Relaxed structures from a DFT study of C on O's site next to N on O's site in HfZrO4 (Pc)

They can include metastable forms and reference structures, such as a clean host or a free molecule. Learned potentials proposed many of the starting structures, and made any amorphous part.

A periodic cell (CHf52NO206Zr52, charge +3), relaxed in r2SCAN:
312
Lattice="-5.2655 -15.1533 0 0.046 5.0511 -15.2341 15.7811 0 5.078" pbc="T T T"
O -3.802 -10.286 -13.968
O -1.171 -4.864 -13.97
O 1.473 -0.195 -13.961
O -1.139 0.179 -13.948
O 0.743 -7.964 -13.384
O -1.906 -7.214 -13.41
O 0.738 -2.899 -13.414
O -1.886 -2.185 -13.413
O 0.74 2.171 -13.412
O 3.371 2.894 -13.408
Zr -2.754 -8.92 -12.689
Zr 2.518 -8.928 -12.67
Zr -0.122 -6.236 -12.704
Zr -2.749 -3.875 -12.694
Zr 2.513 -3.887 -12.699
Zr -0.103 -1.198 -12.681
Zr 5.128 -1.201 -12.694
Zr 2.515 1.183 -12.695
Zr 5.136 3.89 -12.698
O 6.55 -0.083 -11.462
O -3.998 -10.299 -11.413
O 1.257 -10.321 -11.351
O 3.936 -10.121 -11.398
O -1.365 -9.931 -11.407
O 1.269 -5.265 -11.415
O 6.53 -5.243 -11.419
O -1.369 -4.867 -11.419
O 3.9 -4.877 -11.414
O 1.261 -0.192 -11.405
O 3.876 0.166 -11.403
N 9.192 0.645 -11.333
O -3.31 -7.918 -10.863
O 7.218 -7.912 -10.866
O 4.555 -7.294 -10.897
O -0.68 -7.237 -10.867
O 1.951 -2.878 -10.872
O 7.206 -2.843 -10.866
O -0.685 -2.202 -10.855
O 4.592 -2.182 -10.855
O 9.84 -2.057 -10.867
C 8.918 1.837 -10.889
O 1.976 2.186 -10.856
O 7.609 2.235 -10.939
O 12.333 2.271 -10.899
O 4.678 2.825 -10.883
O 1.976 -7.963 -10.833
Hf 5.508 -8.918 -10.156
Hf 10.736 -8.914 -10.156
Hf -2.43 -6.224 -10.159
Hf 2.834 -6.225 -10.157
Hf 8.114 -6.208 -10.161
Hf 0.206 -3.89 -10.158
Hf 5.464 -3.89 -10.16
Hf 10.735 -3.854 -10.159
Hf 2.819 -1.201 -10.151
Hf 13.422 -1.206 -10.152
Hf 13.38 3.901 -10.157
Hf -2.408 -11.286 -10.146
Hf 0.182 -8.896 -10.133
Hf 8.078 -1.218 -10.104
Hf 5.396 1.1 -10.121
Hf 0.22 1.172 -10.148
Hf 10.932 1.06 -10.02
Hf 8.042 4.074 -9.976
O -3.788 -10.303 -8.894
O 6.717 -10.291 -8.891
O -1.161 -9.93 -8.875
O 4.088 -9.878 -8.877
O 9.346 -9.908 -8.895
O 1.45 -5.239 -8.892
O 6.714 -5.241 -8.895
O 11.967 -5.223 -8.904
O -1.191 -4.855 -8.893
O 4.085 -4.864 -8.897
O 9.347 -4.853 -8.891
O 1.465 -0.19 -8.881
O 6.727 -0.16 -8.899
O 4.098 0.172 -8.879
O 1.445 -10.197 -8.809
O 12.053 -0.198 -8.843
O 9.395 0.139 -8.84
O 6.06 2.242 -8.467
O 3.385 2.852 -8.354
O 13.886 2.879 -8.359
O 0.708 -7.898 -8.322
O 5.983 -7.932 -8.348
O 11.247 -7.933 -8.336
O -1.918 -7.222 -8.347
O 3.346 -7.193 -8.332
O 8.611 -7.21 -8.342
O 0.714 -2.886 -8.344
O 5.98 -2.885 -8.346
O 11.238 -2.873 -8.349
O 3.344 -2.17 -8.328
O 8.59 -2.182 -8.346
O 0.725 2.169 -8.339
O 11.278 2.185 -8.303
O 8.635 2.907 -8.331
Zr -0.134 -11.294 -7.582
Zr 5.149 -11.274 -7.57
Zr -2.761 -8.918 -7.611
Zr 7.774 -8.91 -7.61
Zr -0.146 -6.212 -7.608
Zr 5.137 -6.226 -7.612
Zr 10.396 -6.232 -7.618
Zr 2.492 -3.872 -7.612
Zr 7.759 -3.892 -7.605
Zr -0.128 -1.184 -7.616
Zr 5.128 -1.22 -7.58
Zr 10.405 -1.211 -7.551
Zr 2.489 1.183 -7.595
Zr 7.782 1.185 -7.586
Zr 15.673 3.876 -7.617
Zr 2.496 -8.828 -7.523
Zr 13.091 1.205 -7.543
O -4.02 -10.298 -6.338
O 1.229 -10.274 -6.304
O 6.517 -10.283 -6.329
O -1.399 -9.92 -6.324
O 3.874 -9.915 -6.327
O 9.15 -9.915 -6.34
O 1.245 -5.237 -6.332
O 6.51 -5.239 -6.337
O 11.779 -5.245 -6.34
O -1.395 -4.856 -6.331
O 3.885 -4.852 -6.335
O 9.143 -4.866 -6.332
O 1.236 -0.187 -6.33
O 6.505 -0.173 -6.344
O 11.773 -0.177 -6.319
O 3.868 0.183 -6.332
O 9.13 0.185 -6.308
O 14.419 0.171 -6.314
O -3.343 -12.96 -5.788
O -0.715 -12.308 -5.802
O -3.341 -7.914 -5.786
O 7.191 -7.907 -5.79
O 4.543 -7.25 -5.801
O -0.714 -7.238 -5.781
O 9.832 -7.246 -5.786
O 1.923 -2.86 -5.786
O 7.181 -2.852 -5.792
O 12.447 -2.855 -5.799
O -0.708 -2.189 -5.786
O 4.56 -2.186 -5.771
O 9.811 -2.203 -5.772
O 7.172 2.212 -5.823
O 12.468 2.196 -5.759
O 15.092 2.841 -5.808
O 9.824 2.858 -5.781
O 1.916 -7.892 -5.747
Hf -2.452 -11.278 -5.068
Hf 2.81 -11.268 -5.068
Hf 8.104 -11.268 -5.069
Hf 0.167 -8.924 -5.053
Hf 5.455 -8.921 -5.072
Hf 10.733 -8.93 -5.08
Hf -2.445 -6.229 -5.079
Hf 2.827 -6.194 -5.064
Hf 8.092 -6.231 -5.073
Hf 0.185 -3.873 -5.076
Hf 5.458 -3.88 -5.067
Hf 10.723 -3.893 -5.073
Hf 2.805 -1.171 -5.071
Hf 8.076 -1.18 -5.056
Hf 13.356 -1.188 -5.064
Hf 0.181 1.178 -5.075
Hf 5.443 1.166 -5.069
Hf 10.719 1.173 -5.057
O -3.833 -10.275 -3.811
O 1.431 -10.29 -3.797
O 6.703 -10.295 -3.816
O -1.202 -9.918 -3.801
O 4.064 -9.909 -3.813
O 9.345 -9.916 -3.816
O 1.425 -5.234 -3.807
O 6.7 -5.24 -3.826
O 11.963 -5.248 -3.815
O -1.211 -4.853 -3.807
O 4.062 -4.857 -3.809
O 9.333 -4.864 -3.807
O 1.422 -0.185 -3.807
O 6.691 -0.187 -3.811
O 11.971 -0.191 -3.809
O 4.056 0.194 -3.81
O 9.333 0.185 -3.802
O 14.612 0.19 -3.807
O -4.574 -12.975 -3.259
O 0.697 -12.987 -3.266
O -1.937 -12.268 -3.256
O 3.325 -12.274 -3.266
O 8.605 -12.266 -3.259
O 5.964 -7.94 -3.263
O 11.23 -7.949 -3.256
O -1.946 -7.212 -3.253
O 3.324 -7.214 -3.26
O 0.686 -2.88 -3.257
O 11.226 -2.89 -3.262
O 3.32 -2.161 -3.256
O 0.685 -7.935 -3.24
O 8.593 -7.217 -3.249
O 5.961 -2.888 -3.237
O 8.585 -2.164 -3.239
O 13.858 -2.163 -3.247
O 11.226 2.161 -3.243
Zr -2.79 -13.969 -2.534
Zr -0.147 -11.293 -2.528
Zr 5.114 -11.279 -2.547
Zr 10.388 -11.289 -2.537
Zr -2.767 -8.927 -2.529
Zr 2.48 -8.916 -2.533
Zr 7.751 -8.932 -2.547
Zr -0.149 -6.224 -2.54
Zr 5.11 -6.245 -2.545
Zr 10.389 -6.241 -2.543
Zr 2.467 -3.857 -2.532
Zr 7.75 -3.882 -2.537
Zr 13.01 -3.87 -2.539
Zr -0.16 -1.177 -2.537
Zr 5.102 -1.179 -2.54
Zr 10.387 -1.183 -2.537
Zr 7.749 1.182 -2.533
Zr 13.024 1.181 -2.543
O 1.229 -10.298 -1.251
O 6.492 -10.297 -1.266
O -1.407 -9.917 -1.254
O 3.859 -9.912 -1.259
O 9.131 -9.91 -1.264
O 1.223 -5.242 -1.251
O 6.488 -5.245 -1.295
O 11.758 -5.244 -1.257
O 3.848 -4.867 -1.261
O 9.129 -4.871 -1.254
O 1.215 -0.188 -1.253
O 11.764 -0.186 -1.266
O 3.857 0.192 -1.254
O 9.127 0.191 -1.259
O 14.395 0.193 -1.259
O -1.403 -4.842 -1.244
O 6.492 -0.206 -1.246
O -3.356 -12.958 -0.71
O 1.91 -12.972 -0.707
O 7.185 -12.962 -0.707
O -0.715 -12.294 -0.693
O 4.54 -12.282 -0.717
O 9.811 -12.287 -0.706
O 1.916 -7.921 -0.698
O 7.176 -7.937 -0.71
O 9.816 -7.251 -0.708
O -0.711 -7.249 -0.715
O 4.549 -7.241 -0.707
O 1.901 -2.853 -0.707
O 12.435 -2.862 -0.712
O -0.763 -2.206 -0.719
O 4.534 -2.192 -0.718
O 9.815 -2.182 -0.705
O 7.19 -2.906 -0.646
Hf 5.386 -3.9 -0.058
Hf 0.176 -13.98 0.006
Hf 5.443 -13.952 -0.039
Hf -2.464 -11.276 0.003
Hf 2.8 -11.281 -0.005
Hf 8.072 -11.27 -0.009
Hf 0.179 -8.941 0.003
Hf 5.425 -8.94 -0.006
Hf 10.707 -8.946 -0.018
Hf 8.079 -6.273 -0.041
Hf 2.798 -6.233 0.003
Hf 0.174 -3.878 0.009
Hf 10.706 -3.873 -0.015
Hf 2.798 -1.167 0.001
Hf 8.066 -1.176 -0.013
Hf 13.349 -1.179 -0.022
O 6.622 -5.316 1.181
O 11.94 -0.19 1.24
O -1.217 -14.953 1.269
O 1.412 -10.31 1.267
O 6.677 -10.301 1.257
O 4.044 -9.925 1.265
O 9.313 -9.898 1.263
O 11.942 -5.227 1.269
O 4.046 -4.854 1.272
O 9.299 -4.879 1.271
O 6.694 -0.206 1.296
O 9.317 0.216 1.251
O 14.568 0.197 1.265
O 5.947 -12.999 1.812
O 3.308 -12.286 1.821
O 8.575 -12.25 1.825
O 5.939 -7.954 1.83
O 11.211 -7.918 1.813
O 3.319 -7.223 1.825
O 8.578 -7.196 1.836
O 5.941 -2.889 1.801
O 11.207 -2.879 1.809
O 8.624 -2.174 1.796
O 13.83 -2.16 1.815
Zr 7.651 -3.912 2.269
Zr 10.427 -1.117 2.401
Zr 7.743 -13.95 2.53
Zr 5.099 -11.295 2.531
Zr 10.369 -11.273 2.541
Zr 7.724 -8.925 2.52
Zr 10.408 -6.26 2.519
Zr 13.002 -3.868 2.532
O 11.737 -10.277 3.819
O 9.117 -9.863 3.824
O 11.809 -5.285 3.836
O 11.73 -0.202 3.798
O 14.371 0.203 3.82
O 9.796 -12.272 4.367
O 12.42 -7.914 4.371

A periodic cell (CHf52NO206Zr52, charge +1), relaxed in r2SCAN:
312
Lattice="-5.2655 -15.1533 0 0.046 5.0511 -15.2341 15.7811 0 5.078" pbc="T T T"
O -3.808 -10.291 -13.974
O -1.17 -4.858 -13.957
O 1.461 -0.197 -13.968
O -1.172 0.181 -13.966
O 0.728 -7.936 -13.409
O -1.903 -7.22 -13.413
O 0.725 -2.888 -13.412
O -1.917 -2.171 -13.398
O 0.724 2.154 -13.409
O 3.353 2.883 -13.415
Zr -2.746 -8.926 -12.699
Zr 2.515 -8.906 -12.687
Zr -0.118 -6.231 -12.691
Zr -2.76 -3.878 -12.677
Zr 2.515 -3.87 -12.689
Zr -0.124 -1.189 -12.691
Zr 5.149 -1.191 -12.691
Zr 2.51 1.173 -12.692
Zr 5.143 3.875 -12.689
O 9.168 0.195 -11.486
O -3.996 -10.317 -11.433
O 1.262 -10.295 -11.413
O -1.37 -9.919 -11.416
O 3.893 -9.913 -11.414
O 1.258 -5.244 -11.411
O 6.525 -5.232 -11.404
O -1.378 -4.869 -11.404
O 3.893 -4.858 -11.41
O 1.255 -0.198 -11.415
O 6.535 -0.193 -11.427
O 3.895 0.183 -11.416
O 11.792 4.87 -11.411
O -3.325 -7.919 -10.887
O 1.951 -7.915 -10.861
O 7.213 -7.905 -10.852
O -0.679 -7.251 -10.868
O 4.58 -7.24 -10.866
O 1.942 -2.862 -10.864
O 7.208 -2.853 -10.861
O -0.706 -2.202 -10.863
O 4.585 -2.192 -10.858
O 9.845 -2.191 -10.892
O 1.948 2.169 -10.856
O 7.222 2.178 -10.871
O 12.479 2.183 -10.859
O 4.587 2.852 -10.866
O 9.854 2.864 -10.864
Hf -2.416 -11.304 -10.168
Hf 0.214 -8.934 -10.158
Hf 5.467 -8.924 -10.153
Hf 10.733 -8.929 -10.157
Hf -2.414 -6.245 -10.155
Hf 2.843 -6.224 -10.155
Hf 0.209 -3.881 -10.153
Hf 2.839 -1.177 -10.16
Hf 8.116 -1.17 -10.178
Hf 0.202 1.164 -10.155
Hf 5.477 1.16 -10.167
Hf 10.738 1.167 -10.167
Hf 8.105 3.868 -10.16
Hf 13.37 3.874 -10.161
Hf 8.099 -6.224 -10.127
Hf 5.48 -3.876 -10.139
Hf 10.723 -3.873 -10.127
Hf 13.359 -1.183 -10.147
O -3.805 -10.367 -8.905
O 1.457 -10.301 -8.89
O 6.714 -10.305 -8.895
O -1.17 -9.931 -8.895
O 4.086 -9.917 -8.89
O 9.345 -9.917 -8.895
O 1.463 -5.242 -8.886
O 6.73 -5.233 -8.873
O 11.983 -5.243 -8.869
O -1.152 -4.873 -8.878
O 4.092 -4.866 -8.887
O 1.45 -0.2 -8.892
O 6.719 -0.202 -8.904
O 11.974 -0.197 -8.89
O 4.084 0.187 -8.896
O 9.346 0.18 -8.921
O 9.357 -4.859 -8.793
O 0.717 -7.945 -8.338
O 5.982 -7.943 -8.341
O 11.241 -7.935 -8.337
O -1.909 -7.243 -8.344
O 3.348 -7.224 -8.341
O 8.609 -7.224 -8.323
O 0.71 -2.884 -8.334
O 5.995 -2.9 -8.304
O 11.243 -2.883 -8.318
O 3.35 -2.173 -8.35
O 8.612 -2.177 -8.335
O 0.702 2.142 -8.32
O 5.982 2.156 -8.344
O 11.239 2.153 -8.336
O 3.356 2.876 -8.333
O 8.612 2.878 -8.341
O 13.874 2.877 -8.343
Zr -2.734 -8.979 -7.651
Zr -0.12 -11.299 -7.614
Zr 5.131 -11.294 -7.62
Zr 2.503 -8.925 -7.618
Zr 7.766 -8.943 -7.637
Zr 10.401 -6.266 -7.565
Zr -0.122 -6.246 -7.611
Zr 5.134 -6.242 -7.618
Zr 2.499 -3.868 -7.616
Zr 7.775 -3.871 -7.554
Zr -0.129 -1.179 -7.615
Zr 5.129 -1.186 -7.621
Zr 10.389 -1.189 -7.609
Zr 2.502 1.178 -7.621
Zr 7.763 1.174 -7.632
Zr 13.028 1.173 -7.621
Zr 15.657 3.853 -7.622
O 9.148 0.188 -6.353
O -3.997 -10.287 -6.334
O 1.246 -10.295 -6.335
O 6.504 -10.295 -6.339
O -1.383 -9.908 -6.326
O 3.872 -9.919 -6.334
O 9.131 -9.938 -6.347
O 6.497 -5.25 -6.336
O 1.245 -5.244 -6.332
O 11.763 -5.247 -6.303
O -1.37 -4.857 -6.326
O 3.869 -4.869 -6.338
O 1.248 -0.187 -6.339
O 6.511 -0.187 -6.348
O 11.778 -0.203 -6.336
O 3.882 0.195 -6.342
O 14.407 0.186 -6.336
O 9.126 -4.875 -6.11
O -3.329 -12.962 -5.781
O -0.699 -12.282 -5.782
O 1.924 -7.91 -5.791
O 7.181 -7.923 -5.817
O -0.717 -7.251 -5.781
O 9.807 -7.293 -5.799
O 4.559 -7.249 -5.791
O 1.927 -2.86 -5.787
O 7.181 -2.849 -5.754
O -0.692 -2.174 -5.783
O 4.535 -2.191 -5.811
O 7.196 2.191 -5.796
O 12.465 2.182 -5.789
O 9.828 2.862 -5.784
O 15.097 2.854 -5.782
O 12.427 -2.882 -5.742
O 9.818 -2.205 -5.749
Hf -2.432 -11.28 -5.069
Hf 2.82 -11.281 -5.076
Hf 8.086 -11.286 -5.076
Hf 10.725 -8.977 -5.113
Hf 0.197 -8.934 -5.074
Hf 5.439 -8.943 -5.086
Hf -2.418 -6.22 -5.061
Hf 2.818 -6.229 -5.076
Hf 0.197 -3.869 -5.075
Hf 5.424 -3.882 -5.113
Hf 2.808 -1.164 -5.085
Hf 13.351 -1.172 -5.081
Hf 8.079 -1.147 -5.081
Hf 0.194 1.186 -5.083
Hf 5.456 1.178 -5.09
Hf 10.724 1.178 -5.089
Hf 8.042 -6.329 -5.032
Hf 10.743 -3.884 -5.005
O -3.821 -10.277 -3.805
O 1.441 -10.285 -3.811
O 6.706 -10.28 -3.814
O -1.191 -9.907 -3.802
O 4.078 -9.904 -3.806
O 9.338 -9.931 -3.82
O 12.043 -5.252 -3.781
O 1.444 -5.235 -3.808
O 6.715 -5.198 -3.816
O -1.186 -4.864 -3.803
O 4.07 -4.856 -3.812
O 1.416 -0.175 -3.818
O 6.673 -0.157 -3.826
O 11.951 -0.2 -3.81
O 4.038 0.228 -3.822
O 9.325 0.243 -3.825
O 14.587 0.184 -3.816
O -4.575 -12.969 -3.258
O 0.693 -12.973 -3.262
O 8.598 -12.269 -3.251
O 11.273 -8.064 -3.331
O 0.704 -7.93 -3.261
O 6.013 -7.89 -3.305
O -1.936 -7.228 -3.264
O 3.342 -7.22 -3.26
O 8.685 -7.225 -3.28
O 0.684 -2.887 -3.253
O 5.826 -2.809 -3.315
O 13.853 -2.162 -3.26
O 11.235 2.174 -3.266
O -1.942 -12.253 -3.245
O 3.326 -12.25 -3.245
O 11.189 -2.907 -3.211
O 3.276 -2.123 -3.249
O 8.528 -2.02 -3.208
C 9.391 -4.733 -3.046
Zr 7.765 -8.913 -2.551
Zr -2.803 -13.954 -2.54
Zr -0.149 -11.279 -2.529
Zr 5.121 -11.281 -2.533
Zr 10.391 -11.294 -2.539
Zr -2.778 -8.918 -2.509
Zr 2.485 -8.919 -2.532
Zr -0.14 -6.238 -2.529
Zr 5.112 -6.226 -2.536
Zr 2.48 -3.852 -2.534
Zr 13.056 -3.865 -2.528
Zr 7.533 -3.672 -2.534
Zr -0.15 -1.177 -2.539
Zr 5.061 -1.108 -2.537
Zr 10.362 -1.143 -2.538
Zr 7.74 1.195 -2.542
Zr 13.009 1.185 -2.541
Zr 10.652 -6.437 -2.357
N 9.152 -4.905 -1.768
O 1.229 -10.287 -1.255
O 6.505 -10.272 -1.263
O 3.865 -9.906 -1.255
O 9.142 -9.891 -1.251
O 1.221 -5.238 -1.256
O 3.84 -4.859 -1.253
O 1.223 -0.184 -1.261
O 6.487 -0.176 -1.26
O 11.757 -0.172 -1.254
O 3.844 0.212 -1.255
O 9.135 0.209 -1.257
O 14.402 0.212 -1.261
O -1.408 -9.915 -1.245
O 6.45 -5.202 -1.248
O 11.82 -5.177 -1.192
O -1.405 -4.872 -1.248
O 12.357 -7.812 -0.841
O -3.362 -12.954 -0.706
O 1.917 -12.958 -0.703
O 7.186 -12.948 -0.708
O -0.719 -12.285 -0.698
O 4.557 -12.277 -0.703
O 9.822 -12.267 -0.694
O 1.907 -7.909 -0.71
O 7.172 -7.883 -0.736
O -0.728 -7.25 -0.708
O 4.545 -7.241 -0.716
O 1.904 -2.86 -0.7
O 12.483 -2.81 -0.709
O -0.723 -2.195 -0.712
O 4.528 -2.179 -0.717
O 9.798 -2.194 -0.712
O 9.797 -7.256 -0.607
O 7.149 -2.832 -0.621
Hf 8.054 -6.2 -0.057
Hf 0.173 -13.966 0.008
Hf 5.447 -13.96 0.007
Hf -2.465 -11.274 0.013
Hf 2.81 -11.27 0.002
Hf 8.076 -11.265 0.005
Hf 10.718 -8.967 0.027
Hf 0.172 -8.931 0.008
Hf 5.44 -8.926 0.002
Hf 2.799 -6.229 0
Hf 0.171 -3.882 0.003
Hf 5.394 -3.867 0.028
Hf 10.796 -3.778 0.038
Hf 2.797 -1.172 0.001
Hf 8.075 -1.14 0.013
Hf 13.359 -1.131 0.01
O 9.309 -4.836 1.086
O -1.214 -14.965 1.263
O 1.421 -10.293 1.268
O 6.696 -10.276 1.268
O 4.057 -9.907 1.266
O 9.322 -9.898 1.293
O 6.68 -5.248 1.251
O 11.968 -5.224 1.293
O 4.04 -4.869 1.275
O 6.684 -0.186 1.272
O 11.952 -0.176 1.272
O 9.319 0.205 1.268
O 14.584 0.211 1.27
O 5.95 -12.976 1.826
O 3.316 -12.26 1.823
O 8.575 -12.252 1.827
O 5.948 -7.94 1.82
O 11.228 -7.923 1.814
O 3.315 -7.222 1.819
O 8.551 -7.174 1.807
O 11.231 -2.868 1.827
O 8.586 -2.152 1.829
O 13.845 -2.155 1.822
O 5.923 -2.899 1.851
Zr 5.106 -11.271 2.547
Zr 10.36 -6.219 2.489
Zr 7.721 -3.86 2.511
Zr 7.736 -13.955 2.55
Zr 10.358 -11.283 2.569
Zr 7.738 -8.897 2.555
Zr 13.028 -3.868 2.567
Zr 10.362 -1.155 2.554
O 11.732 -10.283 3.837
O 11.739 -5.25 3.817
O 14.376 0.191 3.821
O 9.103 -9.903 3.867
O 9.79 -12.291 4.378
O 12.423 -7.924 4.394
